Relaxed surfaces of CoGeZn (P4/nmm)

Miller indices refer to the conventional cell with roughly a = 3.7 Å, c = 5.8 Å. A slab's termination, or an adsorbate's site, needn't be the most stable one. Unless it was free, the lattice is the bulk crystal's, which may come from another functional.

A (001) slab (4 Co, 4 Ge and 4 Zn atoms), relaxed in RPBE:
12
Lattice="3.8908 0 0 0 3.8908 0 0 0 23.315" pbc="T T F"
Zn 2.918 2.918 7.139
Ge 0.973 0.973 7.214
Co 2.918 0.973 8.782
Co 0.973 2.918 8.782
Ge 2.918 2.918 10.272
Zn 0.973 0.973 10.498
Zn 2.918 2.918 12.817
Ge 0.973 0.973 13.043
Co 2.918 0.973 14.533
Co 0.973 2.918 14.533
Ge 2.918 2.918 16.101
Zn 0.973 0.973 16.176

A (001) slab with C added as an adsorbate (1 C, 8 Co, 8 Ge and 8 Zn atoms), relaxed in RPBE with the first 14 atoms held:
25
Lattice="3.8908 3.8908 0 -3.8908 3.8908 0 0 0 23.315" pbc="T T F"
Zn -0.973 2.918 5.889
Zn 2.918 2.918 5.889
Ge 0.973 0.973 5.964
Ge 0.973 4.863 5.964
Co -0.973 0.973 7.532
Co -2.918 2.918 7.532
Co 0.973 2.918 7.532
Co -0.973 4.863 7.532
Ge -0.973 2.918 9.022
Ge 2.918 2.918 9.022
Zn 0.973 0.973 9.248
Zn 0.973 4.863 9.248
Zn -0.973 2.918 11.567
Zn 2.918 2.918 11.567
Ge -2.898 4.863 11.824
Ge 0.953 4.863 11.824
Co -0.973 0.973 13.201
Co -2.918 2.918 13.283
Co 0.973 2.918 13.283
Co -0.973 4.863 13.441
Ge -0.973 2.836 14.74
Ge 2.918 3 14.74
Zn -2.864 4.863 15.09
Zn 0.919 4.863 15.09
C -0.973 0.973 15.631

A (001) slab with CH3 added as an adsorbate (1 C, 8 Co, 8 Ge, 3 H and 8 Zn atoms), relaxed in RPBE with the first 14 atoms held:
28
Lattice="3.8908 3.8908 0 -3.8908 3.8908 0 0 0 23.315" pbc="T T F"
Zn -0.973 2.918 5.889
Zn 2.918 2.918 5.889
Ge 0.973 0.973 5.964
Ge 0.973 4.863 5.964
Co -0.973 0.973 7.532
Co -2.918 2.918 7.532
Co 0.973 2.918 7.532
Co -0.973 4.863 7.532
Ge -0.973 2.918 9.022
Ge 2.918 2.918 9.022
Zn 0.973 0.973 9.248
Zn 0.973 4.863 9.248
Zn -0.973 2.918 11.567
Zn 2.918 2.918 11.567
Ge -2.917 4.863 11.823
Ge 0.973 4.863 11.801
Co 0.972 2.951 13.292
Co -0.939 4.863 13.294
Co 2.886 4.863 13.291
Co 0.972 6.776 13.292
Ge -0.975 2.917 14.732
Ge 2.916 2.919 14.732
Zn 0.973 0.973 14.87
Zn 0.97 4.863 15.335
C 1.01 4.863 17.35
H 0.503 3.972 17.742
H 2.047 4.863 17.71
H 0.503 5.755 17.742

A (001) slab with CH3 added as an adsorbate (1 C, 8 Co, 8 Ge, 3 H and 8 Zn atoms), relaxed in RPBE with the first 14 atoms held:
28
Lattice="3.8908 3.8908 0 -3.8908 3.8908 0 0 0 23.315" pbc="T T F"
Zn -0.973 2.918 5.889
Zn 2.918 2.918 5.889
Ge 0.973 0.973 5.964
Ge 0.973 4.863 5.964
Co -0.973 0.973 7.532
Co -2.918 2.918 7.532
Co 0.973 2.918 7.532
Co -0.973 4.863 7.532
Ge -0.973 2.918 9.022
Ge 2.918 2.918 9.022
Zn 0.973 0.973 9.248
Zn 0.973 4.863 9.248
Zn -0.973 2.918 11.567
Zn 2.918 2.918 11.567
Ge 0.972 0.974 11.78
Ge 0.973 4.863 11.78
Co 0.991 2.919 13.301
Co 2.917 4.845 13.302
Co -0.973 4.881 13.297
Co 0.954 6.81 13.298
Zn 0.969 0.977 14.824
Zn 0.973 4.866 14.824
Ge -0.972 6.807 14.85
Ge -0.975 2.921 14.862
C -0.958 6.783 16.906
H 2.153 3.553 17.304
H -1.139 5.762 17.267
H 0.018 7.12 17.279

A (001) slab (8 Co, 8 Ge and 8 Zn atoms), relaxed in RPBE with the first 14 atoms held:
24
Lattice="3.8908 3.8908 0 -3.8908 3.8908 0 0 0 23.315" pbc="T T F"
Zn -0.973 2.918 5.889
Zn 2.918 2.918 5.889
Ge 0.973 0.973 5.964
Ge 0.973 4.863 5.964
Co -0.973 0.973 7.532
Co -2.918 2.918 7.532
Co 0.973 2.918 7.532
Co -0.973 4.863 7.532
Ge -0.973 2.918 9.022
Ge 2.918 2.918 9.022
Zn 0.973 0.973 9.248
Zn 0.973 4.863 9.248
Zn -0.973 2.918 11.567
Zn 2.918 2.918 11.567
Ge 0.973 0.973 11.799
Ge 0.973 4.863 11.798
Co -0.973 0.973 13.287
Co -2.918 2.918 13.288
Co 0.973 2.918 13.288
Co -0.972 4.863 13.288
Zn 0.973 0.973 14.936
Ge -0.973 2.918 14.852
Ge 2.918 2.918 14.852
Zn 0.973 4.863 14.938
